Relaxed crystal structures

In4SeS3 (P63/mmc), relaxed in r2SCAN+rVV10:
{"group": "P6_3/mmc", "cell": {"a": 7.81, "c": 16.513}, "sites": [["In", "4f", "2/3", "1/3", 0.1654], ["In", "12k", 0.1653, 0.3306, 0.1656], ["Se", "4f", "1/3", "2/3", 0.0858], ["S", "12k", 0.8334, 0.6668, 0.0957]]}

Ga4Se3S (P63/mmc), relaxed in r2SCAN+rVV10:
{"group": "P6_3/mmc", "cell": {"a": 7.419, "c": 16.014}, "sites": [["Ga", "4f", "2/3", "1/3", 0.1743], ["Ga", "12k", 0.1693, 0.3386, 0.174], ["S", "4f", "1/3", "2/3", 0.1095], ["Se", "12k", 0.8332, 0.6664, 0.1009]]}

Cd4SeS3 (R3m), relaxed in r2SCAN+rVV10:
{"group": "R3m", "cell": {"a": 4.179, "c": 40.995}, "sites": [["Cd", "3a", 0, 0, 0], ["Cd", "3a", 0, 0, 0.2517], ["Cd", "3a", 0, 0, 0.5034], ["Cd", "3a", 0, 0, 0.7553], ["Se", "3a", 0, 0, 0.0644], ["S", "3a", 0, 0, 0.3135], ["S", "3a", 0, 0, 0.5652], ["S", "3a", 0, 0, 0.817]]}

Cd2SeS (Pna21), relaxed in r2SCAN+rVV10:
{"group": "Pna2_1", "cell": {"a": 7.325, "b": 8.456, "c": 6.889}, "sites": [["Cd", "4a", 0.0912, 0.1313, 0.382], ["Cd", "4a", 0.076, 0.6189, 0.3662], ["Se", "4a", 0.0858, 0.124, -0.0019], ["S", "4a", 0.0804, 0.6258, -0.0021]]}

Cd4SeS3 (P-4m2), relaxed in r2SCAN+rVV10:
{"group": "P-4m2", "cell": {"a": 4.183, "c": 11.809}, "sites": [["Cd", "2g", 0, 0.5, 0.1344], ["Cd", "2g", 0, 0.5, 0.6216], ["Se", "1a", 0, 0, 0], ["S", "2f", 0.5, 0.5, 0.2565], ["S", "1d", 0, 0, 0.5]]}

Cd4SeS3 (I-42m), relaxed in r2SCAN+rVV10:
{"group": "I-42m", "cell": {"a": 5.914, "c": 11.819}, "sites": [["Cd", "8i", 0.2572, 0.2572, 0.128], ["Se", "2a", 0, 0, 0], ["S", "2b", 0, 0, 0.5], ["S", "4d", 0, 0.5, 0.25]]}
